Relaxed point defects in MgSnAsP (I212121)

Each is one defect in a periodic cell, named by the atoms that it adds and removes. Nearby atoms may have rearranged, and its site needn't be the most stable one. Unless it was free, the lattice is the bulk crystal's, which may come from another functional.

Bi in place of one Sn atom (As32BiMg32P32Sn31, charge +1), relaxed in r2SCAN+rVV10:
128
Lattice="-11.8681 0 11.6742 11.8681 0 11.6742 0 12.0213 11.6742" pbc="T T T"
As -1.451 0.007 2.897
Mg 0.034 4.531 4.436
P -4.46 0.05 5.841
P 1.516 0.01 5.774
P -1.519 2.995 5.773
Bi -0.002 1.504 7.315
As -1.523 6.002 8.749
As -4.419 3.012 8.754
As 1.593 3.08 8.835
Sn -5.938 4.516 10.238
Sn 5.938 4.507 10.236
Sn -0.006 10.52 10.232
Mg -8.905 1.508 10.301
Mg -2.997 1.549 10.345
Mg 2.993 1.456 10.343
Mg 8.901 1.499 10.301
Sn -0.02 4.551 10.282
Mg -2.97 7.514 10.3
Mg 2.965 7.526 10.307
P -7.42 3.055 11.67
P -1.48 3.063 11.696
P 4.441 3.064 11.673
P -4.448 5.966 11.674
P 1.496 5.981 11.696
P -1.487 9.061 11.669
Mg -5.931 1.51 13.029
Mg 5.926 1.497 13.026
Mg -0.007 7.528 13.047
Mg -0.003 1.503 13.055
Sn -2.979 4.519 13.133
Sn 2.965 4.508 13.135
As -1.449 0.006 14.603
As 4.487 0.011 14.594
As -10.421 2.999 14.572
As -4.492 2.997 14.597
As 1.443 3 14.603
As 7.364 3.01 14.583
As -7.377 6.014 14.594
As -1.444 6.019 14.598
As 4.491 6.02 14.595
As -4.496 9.014 14.593
As 1.457 9.017 14.598
Sn -8.87 1.531 16.039
Sn 8.866 1.476 16.037
Sn -2.968 1.507 16.081
Sn 2.964 1.499 16.08
Mg -5.931 4.511 16.142
Mg -0.004 4.509 16.147
Mg 5.926 4.512 16.146
Sn -8.897 7.516 16.068
Sn -2.976 7.513 16.068
Sn 2.968 7.511 16.079
Sn 8.896 7.516 16.079
Mg -5.942 10.519 16.139
Mg -0.037 10.497 16.109
Mg 5.937 10.516 16.148
P -4.454 0.049 17.512
P 1.478 0.049 17.516
P -7.414 2.958 17.518
P -1.483 2.958 17.516
P 4.449 2.959 17.511
P -10.388 6.069 17.51
P -4.453 6.061 17.513
P 1.478 6.061 17.513
P 7.409 6.062 17.509
P -7.419 8.969 17.512
P -1.484 8.96 17.51
P 4.456 8.964 17.51
Mg -8.876 4.546 18.845
Mg -2.997 10.486 18.842
Mg -2.967 4.509 18.87
Mg 2.963 4.508 18.871
Mg 8.874 4.522 18.883
Sn -5.936 7.516 18.95
Mg 2.99 10.502 18.884
Sn -5.928 1.5 18.958
Sn -0.002 1.504 18.958
Sn 5.922 1.507 18.957
Sn -0.006 7.507 18.957
Sn 5.932 7.513 18.961
As -4.41 3.011 20.429
As 1.521 3.012 20.427
As -7.455 6.014 20.444
As -1.526 6.004 20.431
As 4.407 6.004 20.427
As -10.347 9.024 20.431
As -4.417 9.017 20.443
As 1.517 9.025 20.424
As 7.457 9.023 20.427
As -7.463 12.017 20.429
As 4.415 12.014 20.428
As -1.597 11.948 20.508
Sn 0.002 4.508 21.906
Sn -5.943 10.523 21.91
Sn 5.934 10.51 21.912
Mg -2.97 7.503 21.979
Mg 2.966 7.513 21.974
Sn 0.015 10.476 21.956
P -1.489 3.056 23.341
P 1.483 5.966 23.344
P 4.443 9.061 23.347
P -10.384 11.972 23.341
P 7.416 11.972 23.343
P -4.454 5.962 23.35
P -1.501 9.046 23.37
P -7.419 9.068 23.351
P -4.447 11.964 23.35
P 1.475 11.965 23.37
Mg -0.002 1.504 24.689
Mg -5.937 7.514 24.708
Mg 0.003 7.5 24.722
Mg 5.932 7.514 24.708
Sn -2.968 4.506 24.783
Sn 2.973 4.519 24.781
Sn -8.904 10.524 24.784
Sn -2.971 10.519 24.809
Sn 2.974 10.509 24.806
Sn 8.892 10.509 24.78
As -1.461 6.01 26.272
As -4.496 9.007 26.271
As 1.439 9.009 26.272
As -7.368 12.018 26.26
Mg 0 10.52 27.822
P -1.483 8.967 29.187
Mg -2.968 10.521 30.545
Mg 2.962 10.519 30.544
Sn 0 7.521 30.631
As -1.525 12.016 32.101

Bi in place of one Sn atom (As32BiMg32P32Sn31, atomic moments summing to 0.5 μB), relaxed in r2SCAN+rVV10:
128
Lattice="-11.8681 0 11.6742 11.8681 0 11.6742 0 12.0213 11.6742" pbc="T T T"
As -1.461 0.027 2.921
Mg 0.001 4.523 4.428
P -1.592 3.068 5.744
P -4.454 0.063 5.837
Bi -0.002 1.499 7.263
As 4.414 0.003 8.762
As -4.413 3.009 8.773
As 1.601 3.088 8.85
As -1.514 6.005 8.767
Sn -5.937 4.517 10.242
Sn 5.931 4.509 10.227
Sn 0.001 10.519 10.236
Mg -8.905 1.504 10.307
Mg 2.98 1.489 10.338
Mg 8.903 1.508 10.3
Sn 0.014 4.544 10.274
Mg -2.968 7.519 10.303
Mg 2.969 7.512 10.293
Mg -2.982 1.525 10.356
P -7.421 3.059 11.672
P -1.475 3.076 11.692
P 4.446 3.068 11.677
P -4.448 5.97 11.679
P 1.496 5.996 11.707
P -1.491 9.071 11.676
Mg -5.915 1.518 13.014
Mg 0.004 1.508 13.038
Mg 5.916 1.494 13.011
Mg -0.008 7.529 13.041
Sn -2.964 4.525 13.132
Sn 2.973 4.52 13.131
As 7.331 3.009 14.549
As -1.442 0.007 14.59
As 4.49 0.011 14.595
As -10.408 2.985 14.594
As -4.486 3.005 14.594
As 1.447 3.006 14.595
As -7.379 6.018 14.593
As -1.442 6.032 14.604
As 4.498 6.023 14.604
As -4.491 9.021 14.595
As 1.458 9.008 14.576
Sn -8.852 1.478 16.031
Sn 8.853 1.531 16.039
Sn -2.964 1.503 16.072
Sn 2.968 1.509 16.077
Mg -5.931 4.512 16.142
Mg 0.002 4.515 16.143
Mg 5.935 4.509 16.146
Sn -8.899 7.514 16.075
Sn -2.969 7.527 16.079
Sn 2.969 7.521 16.074
Sn 8.903 7.503 16.076
Mg -5.936 10.526 16.147
Mg -0.003 10.507 16.099
Mg 5.94 10.518 16.139
P 1.597 11.961 17.409
P -4.449 0.048 17.512
P 1.481 0.052 17.511
P -7.414 2.948 17.503
P -1.479 2.959 17.509
P 4.453 2.961 17.519
P -10.395 6.057 17.502
P -4.452 6.067 17.511
P 1.483 6.068 17.512
P 7.412 6.06 17.515
P -7.417 8.97 17.513
P -1.474 8.981 17.508
P 4.463 8.965 17.509
Mg -8.894 4.515 18.849
Mg -2.964 4.515 18.867
Mg 2.965 4.516 18.875
Mg 8.869 4.532 18.899
Mg -2.977 10.518 18.863
Mg 3.006 10.497 18.884
Sn -5.929 1.505 18.955
Sn 0.001 1.506 18.957
Sn 5.93 1.506 18.965
Sn -5.936 7.516 18.956
Sn 0.003 7.523 18.955
Sn 5.936 7.514 18.95
As -4.407 3.016 20.425
As 1.523 3.016 20.431
As -7.459 6.003 20.417
As -1.52 6.012 20.425
As 4.413 6.012 20.431
As -10.347 9.022 20.426
As -4.413 9.025 20.423
As 1.516 9.035 20.435
As 7.456 9.022 20.427
As -7.461 12.016 20.435
As -1.607 11.945 20.538
Sn -0.002 4.514 21.909
Sn -5.932 10.52 21.909
Sn 5.936 10.518 21.908
Mg -2.968 7.516 21.97
Mg 2.966 7.521 21.974
Sn -0.012 10.49 21.951
P -1.486 3.059 23.348
P -4.454 5.969 23.333
P 1.49 5.964 23.346
P -7.416 9.057 23.335
P 7.419 11.976 23.34
P -1.492 9.033 23.38
P 4.447 9.068 23.35
P -10.384 11.971 23.351
P -4.446 11.959 23.359
P 1.48 11.963 23.362
Mg -0.001 1.506 24.708
Mg -5.933 7.513 24.706
Mg 0.011 7.503 24.718
Mg 5.934 7.521 24.712
Sn -2.981 4.511 24.78
Sn 2.967 4.509 24.792
Sn -8.888 10.516 24.78
Sn -2.968 10.507 24.807
Sn 2.968 10.517 24.803
Sn 8.898 10.529 24.792
As -1.456 6.018 26.247
As -7.33 12.018 26.22
As -4.492 9 26.277
As 1.444 9.009 26.273
Mg -0.002 10.52 27.816
P -1.481 8.963 29.184
Mg -2.964 10.517 30.545
Mg 2.965 10.521 30.545
Sn -0.001 7.512 30.629
As -1.522 12.016 32.104

B in place of one Sn atom (As12BMg12P12Sn11, charge +1), loosely relaxed in r2SCAN+rVV10:
48
Lattice="-2.967 -9.016 -5.8371 2.967 -9.016 5.8371 -11.8681 0 0" pbc="T T T"
P -7.392 -9.036 -5.776
Mg -2.951 -7.5 -4.575
Sn -11.836 -10.506 -4.417
Sn -5.918 -10.515 -4.359
Mg -8.911 -7.511 -4.377
As -4.342 -9.016 -2.959
As -7.488 -12.017 -2.928
As -1.532 -11.972 -2.888
As -1.582 -5.984 -2.946
As -10.422 -8.994 -2.838
As -7.387 -6.046 -2.832
Sn -6.042 -13.631 -1.491
Sn -11.853 -13.499 -1.456
Sn -12.02 -7.506 -1.397
Sn -5.779 -7.525 -1.4
Mg -8.903 -10.495 -1.34
Mg -2.984 -10.474 -1.314
Mg -2.986 -4.553 -1.316
Mg -8.873 -4.537 -1.315
P -1.529 -14.985 -0.097
P -4.451 -12.169 -0.072
P -7.359 -2.898 -0.064
P -10.434 -12.01 0.016
P -7.354 -8.949 0.007
P -10.429 -6.102 0.026
P -1.499 -2.983 0.026
P -7.463 -14.987 0.079
P -1.753 -8.755 0.152
P -4.202 -6.276 0.159
B -2.964 -7.51 1.037
Mg -6.013 -10.652 1.24
Mg -0.132 -10.428 1.327
Mg -5.816 -4.545 1.26
Mg 0.095 -4.444 1.321
Sn -2.968 -13.566 1.444
Sn -8.885 -7.53 1.447
Sn -8.944 -13.476 1.46
As -3.896 -8.361 2.839
As -2.047 -6.676 2.832
As -7.373 -5.944 2.839
As -1.428 -12.042 2.913
As 1.466 -9.068 2.886
As -7.347 -12.043 2.963
Sn -2.883 -10.419 4.344
Sn -8.887 -10.538 4.412
Mg -0.011 -7.585 4.409
Mg -5.916 -7.419 4.392
P -7.342 -9.052 5.75

B in place of one Sn atom (As32BMg32P32Sn31, charge -1), loosely relaxed in r2SCAN+rVV10:
128
Lattice="-11.8681 0 11.6742 11.8681 0 11.6742 0 12.0213 11.6742" pbc="T T T"
Sn -2.821 1.492 4.537
Sn 2.817 1.491 4.549
Mg -0.014 4.417 4.602
P -4.443 0.025 5.835
P 1.21 0.268 6.132
P -1.218 2.712 6.124
B -0.004 1.487 7.212
Mg -2.863 4.424 7.175
Sn -5.918 1.488 7.268
Sn 5.918 1.498 7.284
Mg 2.891 4.41 7.261
Sn -0.001 7.503 7.291
As -1.274 0.256 8.453
As 1.268 2.721 8.459
As -4.406 3.006 8.738
As -1.527 5.996 8.76
Sn 0.01 4.361 10.098
Mg -2.879 1.447 10.167
Mg 2.873 1.538 10.18
Sn -5.938 4.477 10.235
Sn 0.004 10.508 10.249
Mg -8.896 1.486 10.31
Mg 8.896 1.491 10.316
Sn 5.932 4.501 10.253
Mg -2.965 7.492 10.315
Mg 2.966 7.492 10.32
P -1.5 3.01 11.635
P 4.425 3.013 11.641
P 1.453 5.878 11.597
P -7.426 3.034 11.695
P -4.455 5.934 11.675
P -1.482 9.051 11.685
Mg -0.003 1.491 13.014
Mg 0.016 7.472 13.017
Mg -5.962 1.462 13.072
Mg 5.954 1.52 13.067
Sn -8.916 4.483 13.149
Sn -2.96 4.466 13.096
Sn 2.955 4.492 13.083
Sn -2.952 10.513 13.144
Sn 8.918 4.496 13.166
Sn 2.947 10.509 13.165
As -10.459 3.002 14.626
As -4.494 2.982 14.596
As 1.445 2.987 14.583
As -7.383 6.01 14.599
As -1.445 5.985 14.58
As 4.471 5.999 14.583
As -4.484 8.985 14.594
As 1.399 9.015 14.647
As -1.413 11.996 14.621
As -7.475 0.028 14.687
As 7.469 2.957 14.682
Sn -2.971 1.485 16.077
Sn 2.97 1.495 16.069
Mg -5.948 4.489 16.145
Mg -0.002 4.487 16.139
Mg 5.951 4.498 16.131
Sn -8.914 7.504 16.083
Sn -2.955 7.491 16.077
Sn 2.96 7.502 16.082
Sn 8.9 7.509 16.078
Mg -5.924 10.509 16.134
Mg 5.906 10.511 16.145
Mg 0.012 10.586 16.275
P -4.463 0.036 17.515
P 1.485 0.038 17.514
P -1.488 2.944 17.52
P 4.458 2.949 17.504
P -7.428 2.955 17.524
P -10.374 6.046 17.543
P -4.455 6.041 17.512
P 1.476 6.036 17.517
P 7.442 6.03 17.528
P -7.412 8.96 17.509
P -1.495 8.951 17.539
P 4.415 8.978 17.536
Mg -2.975 4.493 18.885
Mg 2.973 4.492 18.874
Mg -2.891 10.592 18.919
Mg 2.854 10.586 18.869
Sn 0 1.49 18.961
Sn -5.931 7.504 18.958
Sn -0.001 7.497 18.968
Sn 5.929 7.501 18.959
As -4.42 2.997 20.442
As 1.524 2.997 20.438
As -7.466 5.981 20.431
As -1.531 5.991 20.447
As 4.407 5.993 20.442
As -10.34 9.013 20.441
As -4.398 9.029 20.429
As 1.52 9.002 20.441
As 7.453 9.006 20.443
As -7.445 12.01 20.429
As 4.405 12.001 20.425
Sn -0.018 10.64 21.774
Sn -0.004 4.492 21.923
Sn -5.932 10.508 21.921
Sn 5.932 10.52 21.917
Mg -2.969 7.517 21.996
Mg 2.959 7.501 21.994
P -1.462 9.129 23.277
P -4.429 12 23.312
P 1.49 11.988 23.313
P -1.491 3.041 23.365
P -4.44 5.942 23.38
P 1.477 5.945 23.366
P -7.429 9.066 23.376
P 4.45 9.058 23.352
P -10.381 11.965 23.364
P 7.422 11.964 23.373
Mg -0.002 1.491 24.729
Mg -5.935 7.506 24.722
Mg -0.026 7.526 24.691
Mg 5.932 7.496 24.706
Sn -2.962 10.523 24.758
Sn 2.951 10.528 24.768
As -1.408 5.989 26.326
As -4.48 9.019 26.26
As 1.442 9.005 26.255
As -1.444 12.017 26.262
As 4.488 12.015 26.261
Mg 0.002 10.509 27.812
P -1.48 8.966 29.191
Mg -2.977 10.507 30.552
Mg 2.974 10.51 30.552
As -1.524 12.002 32.114

Ge in place of one As atom (As11GeMg12P12Sn12, charge +1), relaxed in r2SCAN+rVV10:
48
Lattice="-2.967 -9.016 -5.8371 2.967 -9.016 5.8371 -11.8681 0 0" pbc="T T T"
Mg -8.761 -7.336 -4.598
Sn -5.935 -10.538 -4.471
Mg -3.018 -7.572 -4.512
Sn -11.97 -10.454 -4.386
Ge -10.89 -8.273 -3.305
As -12.929 -6.485 -3.079
As -7.524 -11.936 -2.979
As -4.422 -9.059 -2.937
As -7.436 -5.968 -2.892
As -1.519 -11.99 -2.847
Sn -5.946 -13.398 -1.487
Sn -5.936 -7.538 -1.467
Sn -11.851 -13.533 -1.437
Mg -2.817 -4.781 -1.44
Mg -8.919 -10.495 -1.313
Mg -2.962 -10.483 -1.326
Mg -8.906 -4.495 -1.329
Sn -11.726 -7.675 -0.926
P -7.372 -14.925 -0.123
P -1.516 -3.048 -0.074
P -10.506 -0.114 -0.064
P -1.475 -14.964 0.015
P -10.402 -12.069 0.031
P -4.453 -12.02 0.018
P -7.467 -8.927 -0.012
P -4.425 -6.109 -0.018
P -4.451 -0.046 -0.03
P -7.458 -2.926 0.068
P -1.576 -9.019 0.224
P -10.329 -5.97 0.197
Mg -5.975 -10.498 1.347
Mg -5.926 -4.514 1.321
Sn -8.797 -13.532 1.385
Sn -2.96 -13.492 1.441
Mg -0.029 -4.427 1.443
Mg -0.027 -10.596 1.477
Sn -8.838 -7.482 1.551
Sn -3.057 -7.506 1.584
As -7.365 -12.033 2.914
As 1.428 -9.003 2.906
As -1.482 -5.956 2.938
As -1.39 -12.153 3.018
As -4.535 -9.091 2.995
As -7.285 -6 2.98
Sn -8.964 -10.576 4.337
Sn -2.96 -10.582 4.433
Mg 0.001 -7.474 4.458
Mg -5.952 -7.571 4.553

Ge in place of one As atom (As31GeMg32P32Sn32, charge -1), relaxed in r2SCAN+rVV10:
128
Lattice="-11.8681 0 11.6742 11.8681 0 11.6742 0 12.0213 11.6742" pbc="T T T"
As -1.443 0.004 2.922
Sn -2.97 1.502 4.399
Mg 0.001 4.498 4.473
P -4.459 0.048 5.839
P 1.476 0.073 5.821
P -1.495 2.957 5.845
Sn 0 1.49 7.269
As -4.421 3.016 8.76
As 1.512 3.007 8.752
As -1.527 6.005 8.755
Sn -5.948 4.511 10.244
Sn -0.004 4.503 10.234
Sn 5.936 4.511 10.236
Mg -8.917 1.479 10.334
Mg -2.962 1.506 10.294
Mg 2.968 1.502 10.293
Mg 8.901 1.499 10.307
Mg -2.976 7.51 10.304
Mg 2.966 7.514 10.299
Sn 0.002 10.53 10.251
P -7.429 3.059 11.67
P -1.49 3.057 11.677
P 4.444 3.056 11.672
P -4.448 5.958 11.679
P 1.482 5.96 11.668
P -1.497 9.062 11.668
Mg -5.925 1.503 12.995
Mg -0.004 1.5 13.03
Mg 5.931 1.504 13.032
Mg 0.004 7.523 13.027
Sn -8.92 4.487 13.135
Sn -2.963 4.512 13.136
Sn 2.968 4.515 13.12
Ge -7.236 0 14.603
As -1.448 0.005 14.591
As 4.488 0.004 14.594
As -10.424 2.997 14.627
As -4.493 2.994 14.58
As 1.441 3 14.589
As 7.374 3.001 14.592
As -7.38 6.006 14.592
As -1.431 6.031 14.59
As 4.488 6.022 14.596
As -4.493 9.005 14.595
As 1.444 9.012 14.561
Sn -8.828 1.443 16.016
Sn -2.976 1.499 16.074
Sn 2.962 1.503 16.074
Mg -5.944 4.484 16.146
Mg 0.002 4.515 16.14
Mg 5.928 4.51 16.14
Sn -8.899 7.504 16.072
Sn -2.962 7.513 16.077
Sn 2.948 7.531 16.06
Sn 8.906 7.505 16.065
Mg -5.937 10.513 16.143
Mg 0.023 10.51 16.137
Mg 5.956 10.504 16.179
P 1.48 0.047 17.516
P -4.429 0.053 17.544
P -7.435 2.961 17.522
P -1.479 2.959 17.505
P 4.449 2.955 17.514
P -4.454 6.049 17.503
P -10.392 6.06 17.517
P 1.484 6.059 17.514
P 7.414 6.058 17.51
P -7.419 8.962 17.515
P -1.48 8.971 17.514
P 4.447 8.959 17.519
Mg 2.954 10.538 18.843
Sn -5.941 1.52 18.944
Mg -8.904 4.502 18.873
Mg -2.968 4.503 18.873
Mg 2.96 4.506 18.878
Mg 8.891 4.508 18.874
Mg -2.968 10.519 18.873
Sn -0.007 1.504 18.959
Sn 5.928 1.499 18.965
Sn -5.931 7.504 18.954
Sn 0.001 7.512 18.956
Sn 5.918 7.505 18.953
As -4.411 3.009 20.438
As 1.526 3 20.439
As -7.459 6.002 20.429
As -1.523 6.002 20.431
As 4.407 6.003 20.433
As -10.354 9.023 20.434
As -4.412 9.016 20.422
As 1.528 9.029 20.423
As 7.447 9.012 20.427
As -7.459 12.012 20.442
As -1.526 12.018 20.43
As 4.412 12.016 20.419
Sn 0.001 4.505 21.914
Sn -5.943 10.494 21.92
Sn -0.005 10.516 21.906
Sn 5.93 10.52 21.903
Mg -2.968 7.514 21.977
Mg 2.96 7.512 21.976
P -7.441 9.056 23.34
P 4.447 9.063 23.347
P -4.429 11.962 23.316
P 1.486 11.972 23.344
P -1.484 3.048 23.353
P -4.452 5.966 23.354
P 1.487 5.959 23.351
P -1.484 9.061 23.352
P -10.388 11.946 23.371
P 7.415 11.969 23.351
Mg 0.023 1.507 24.719
Mg -5.948 7.529 24.701
Mg 0 7.507 24.709
Mg 5.93 7.506 24.71
Sn -2.967 4.506 24.791
Sn -2.975 10.519 24.79
Sn 2.964 10.517 24.792
Sn 8.9 10.516 24.797
Sn -8.824 10.577 24.854
As -1.437 6.005 26.269
As -4.484 9 26.274
As 1.443 9.008 26.27
Mg -0.004 10.521 27.815
P -1.484 8.965 29.183
Sn -0.004 7.517 30.632
Mg -2.96 10.513 30.559
Mg 2.967 10.517 30.555
As -1.526 12.013 32.107

Ge in place of one As atom (As31GeMg32P32Sn32, atomic moments summing to 0.5 μB), relaxed in r2SCAN+rVV10:
128
Lattice="-11.8681 0 11.6742 11.8681 0 11.6742 0 12.0213 11.6742" pbc="T T T"
As -1.449 0.01 2.919
Sn 2.972 1.449 4.44
Sn -2.976 1.505 4.399
Mg -0.006 4.495 4.479
P -4.461 0.049 5.835
P -1.505 2.961 5.848
P 1.442 0.05 5.872
Sn -0.034 1.502 7.3
As -4.424 3.01 8.759
As 1.5 3.004 8.765
As -1.542 6.004 8.761
Sn -5.95 4.499 10.246
Sn -0.016 4.506 10.241
Sn 5.932 4.513 10.238
Mg -8.911 1.483 10.319
Mg -2.96 1.507 10.289
Mg 2.958 1.505 10.306
Mg 8.897 1.502 10.309
Mg -2.986 7.51 10.308
Mg 2.952 7.508 10.288
P -7.411 3.02 11.702
P -1.498 3.054 11.684
P 4.444 3.058 11.674
P -4.464 5.955 11.682
P 1.475 5.959 11.669
P -1.505 9.068 11.668
Mg -5.774 1.53 12.981
Mg -0.005 1.503 13.033
Mg 5.924 1.505 13.034
Mg -0.013 7.515 13.015
Sn -8.901 4.479 13.144
Sn -2.96 4.525 13.13
Sn 2.959 4.511 13.116
Ge -7.338 0.074 14.537
As -1.446 0.002 14.592
As 4.482 0.004 14.594
As -10.424 2.976 14.621
As -4.475 3.027 14.616
As 1.438 3.002 14.592
As 7.371 3.004 14.589
As -7.383 6.011 14.598
As -1.434 6.03 14.595
As 4.486 6.016 14.592
As -4.499 9.01 14.593
As 1.417 9 14.572
Sn -2.949 1.519 16.077
Sn 2.96 1.502 16.074
Mg 0.011 4.522 16.142
Mg 5.925 4.506 16.139
Sn -8.91 7.51 16.076
Sn -2.972 7.515 16.073
Sn 2.955 7.527 16.055
Sn 8.898 7.506 16.075
Mg -5.944 10.516 16.142
Mg -0.001 10.517 16.136
Mg -5.964 4.5 16.162
Mg 6.053 10.508 16.165
P 1.477 0.046 17.511
P -4.437 0.086 17.534
P -7.448 2.967 17.541
P -1.467 2.968 17.516
P 4.448 2.952 17.514
P -10.398 6.06 17.517
P -4.456 6.052 17.506
P 1.496 6.069 17.515
P 7.397 6.069 17.51
P -7.423 8.961 17.513
P -1.488 8.969 17.513
P 4.448 9.007 17.472
Mg -8.92 4.512 18.891
Mg -2.968 4.51 18.87
Mg 2.967 4.507 18.868
Mg 8.879 4.513 18.874
Sn 5.916 7.535 18.942
Mg -2.977 10.518 18.867
Mg 2.955 10.528 18.868
Sn -5.951 1.528 18.97
Sn 0.007 1.508 18.957
Sn 5.926 1.495 18.958
Sn -5.934 7.508 18.952
Sn 0.002 7.518 18.951
Sn 11.85 7.51 18.958
As -1.529 0.007 20.422
As -4.407 3.016 20.438
As 1.535 3.007 20.437
As -7.459 6.006 20.429
As -1.517 6.005 20.426
As 4.407 6.009 20.426
As -10.363 9.02 20.423
As -4.42 9.021 20.427
As 1.531 9.013 20.432
As 7.445 9.023 20.43
As -7.47 12.012 20.431
As -1.538 12.002 20.442
As 4.403 12.019 20.431
Sn 0.003 4.505 21.911
Sn -5.959 10.5 21.91
Sn 0.005 10.512 21.909
Sn 5.925 10.523 21.915
Sn 11.849 10.518 21.903
Mg -2.967 7.513 21.968
Mg 2.964 7.505 21.986
P -1.482 3.052 23.348
P -4.447 5.966 23.347
P -7.449 9.047 23.335
P -1.466 9.045 23.344
P -4.41 11.936 23.304
P -10.402 11.952 23.344
P 1.5 5.937 23.359
P 4.443 9.064 23.35
P 1.478 11.972 23.351
P 7.411 11.974 23.352
Mg 0.006 1.5 24.708
Mg -5.962 7.506 24.682
Mg 0.013 7.497 24.707
Mg 5.923 7.512 24.712
Sn -2.968 4.506 24.788
Sn -8.897 10.529 24.811
Sn -2.946 10.505 24.775
Sn 2.96 10.518 24.794
Sn 8.895 10.522 24.796
As -4.485 8.993 26.23
As -1.443 6.009 26.268
As 1.436 9.01 26.268
Mg -0.005 10.514 27.818
P -1.497 8.968 29.186
Mg 2.959 10.512 30.544
Mg -2.969 10.52 30.558

Cr in place of one Sn atom (As12CrMg12P12Sn11, charge +2), relaxed in r2SCAN+rVV10:
48
Lattice="-2.967 -9.016 -5.8371 2.967 -9.016 5.8371 -11.8681 0 0" pbc="T T T"
P -7.404 -9.018 -5.826
Mg -2.947 -7.495 -4.552
Sn -11.893 -10.506 -4.4
Sn -5.889 -10.468 -4.381
Mg -8.909 -7.524 -4.409
As -7.448 -12.002 -2.96
As -1.545 -11.978 -2.858
As -10.393 -9.035 -2.862
As -4.337 -8.984 -2.914
As -7.427 -6.019 -2.857
As -1.571 -5.994 -2.91
Sn -11.863 -13.532 -1.467
Sn -6.003 -13.512 -1.417
Sn -5.899 -7.554 -1.42
Sn -11.887 -7.45 -1.426
Mg -8.909 -4.49 -1.366
Mg -8.91 -10.534 -1.344
Mg -2.979 -10.474 -1.269
Mg -2.944 -4.54 -1.239
P -1.523 -14.997 -0.077
P -7.428 -15.017 0.009
P -10.401 -12.086 -0.008
P -4.446 -12.115 0.009
P -7.399 -8.988 0.002
P -10.392 -6.042 0.024
P -7.427 -2.925 -0.024
P -1.465 -2.935 0.04
P -1.591 -8.766 0.188
P -4.322 -6.264 0.2
Mg -5.917 -4.49 1.319
Sn -2.958 -13.574 1.447
Sn -8.914 -13.516 1.447
Mg -5.928 -10.514 1.367
Mg -0.027 -10.548 1.361
Sn -8.897 -7.526 1.418
Cr -2.965 -7.54 1.406
Mg 0.014 -4.495 1.404
As -4.221 -8.911 2.735
As -1.732 -6.117 2.682
As -1.42 -12.084 2.946
As -7.38 -12.011 2.915
As 1.429 -9.021 2.878
As -7.372 -6 2.858
Sn -8.914 -10.512 4.384
Sn -2.895 -10.529 4.419
Mg -5.896 -7.515 4.367
Mg -0.052 -7.492 4.367
P -7.372 -9.053 5.763

Cr in place of one Sn atom (As12CrMg12P12Sn11, atomic moments summing to 2 μB), loosely relaxed in r2SCAN+rVV10:
48
Lattice="-2.967 -9.016 -5.8371 2.967 -9.016 5.8371 -11.8681 0 0" pbc="T T T"
Mg -8.909 -7.513 -4.454
Mg -2.955 -7.504 -4.506
Sn -11.881 -10.526 -4.398
Sn -5.923 -10.489 -4.382
As -7.458 -12.003 -2.924
As -1.555 -12.008 -2.891
As -10.378 -9.016 -2.901
As -4.377 -9.002 -2.91
As -7.438 -6.022 -2.896
As -1.541 -5.995 -2.905
Sn -11.871 -13.527 -1.452
Sn -5.947 -13.547 -1.463
Mg -8.916 -10.518 -1.359
Sn -11.897 -7.502 -1.413
Sn -5.897 -7.513 -1.411
Mg -8.89 -4.495 -1.368
Mg -2.965 -10.477 -1.289
Mg -2.961 -4.548 -1.266
P -7.432 -14.986 -0.005
P -1.509 -14.994 -0.041
P -10.409 -12.066 0.003
P -4.454 -12.098 0.001
P -7.414 -8.976 -0.008
P -10.386 -6.042 0.001
P -7.399 -2.939 -0.011
P -1.474 -2.94 0.028
P -4.44 -0.025 -0.001
P -1.55 -8.855 0.119
P -4.356 -6.201 0.134
Mg -5.889 -4.507 1.337
Sn -8.907 -13.513 1.443
Sn -2.958 -13.54 1.447
Mg -5.904 -10.483 1.372
Mg -0.042 -10.519 1.38
Sn -8.897 -7.514 1.424
Cr -2.954 -7.537 1.385
Mg -0.03 -4.541 1.401
As -4.32 -8.923 2.785
As -1.623 -6.119 2.78
As -7.369 -12.004 2.914
As 1.445 -9.016 2.904
As -7.372 -5.997 2.887
As -1.423 -12.067 2.961
Sn -8.905 -10.514 4.394
Sn -2.95 -10.489 4.377
Mg -5.885 -7.53 4.389
Mg -0.052 -7.486 4.392
P -7.383 -9.054 5.798

Cr in place of one Sn atom (As12CrMg12P12Sn11, charge -2, atomic moments summing to 3.2 μB), loosely relaxed in r2SCAN+rVV10:
48
Lattice="-2.967 -9.016 -5.8371 2.967 -9.016 5.8371 -11.8681 0 0" pbc="T T T"
Mg -8.911 -7.522 -4.531
Sn -11.886 -10.536 -4.405
Sn -5.926 -10.513 -4.38
Mg -2.949 -7.499 -4.447
As -7.492 -6.009 -2.968
As -1.553 -12.054 -2.932
As -7.445 -12.024 -2.906
As -10.348 -9.02 -2.947
As -4.409 -9.001 -2.901
As -1.511 -6.004 -2.867
Sn -5.86 -13.537 -1.462
Sn -11.867 -13.526 -1.437
Mg -8.897 -10.513 -1.378
Sn -11.906 -7.602 -1.393
Sn -5.919 -7.435 -1.434
Mg -8.909 -4.507 -1.378
Mg -2.914 -10.475 -1.329
Mg -3.024 -4.568 -1.268
P -7.424 -14.96 -0.024
P -1.476 -14.971 0.023
P -10.371 -12.072 0.003
P -4.444 -12.023 0.017
P -7.417 -8.954 -0.025
P -10.394 -6.075 -0.018
P -1.474 -2.98 0.031
P -7.425 -2.945 -0.02
P -4.423 -0.059 -0.016
P -10.374 -0.029 -0.014
P -1.508 -8.963 0.083
P -4.474 -6.126 0.114
Mg -0.02 -10.521 1.344
Cr -2.959 -7.488 1.33
Mg -5.924 -4.486 1.332
Sn -2.97 -13.493 1.449
Mg -5.876 -10.42 1.399
Sn -8.903 -7.517 1.431
Mg -0.061 -4.622 1.433
Sn -8.891 -13.535 1.453
As -4.339 -8.896 2.815
As -7.365 -11.986 2.906
As 1.432 -9.014 2.925
As -1.575 -6.141 2.887
As -7.374 -6.006 2.911
As -1.417 -12.043 2.953
Sn -2.991 -10.474 4.343
Sn -8.914 -10.522 4.411
Mg -5.866 -7.547 4.403
Mg -0.022 -7.449 4.45
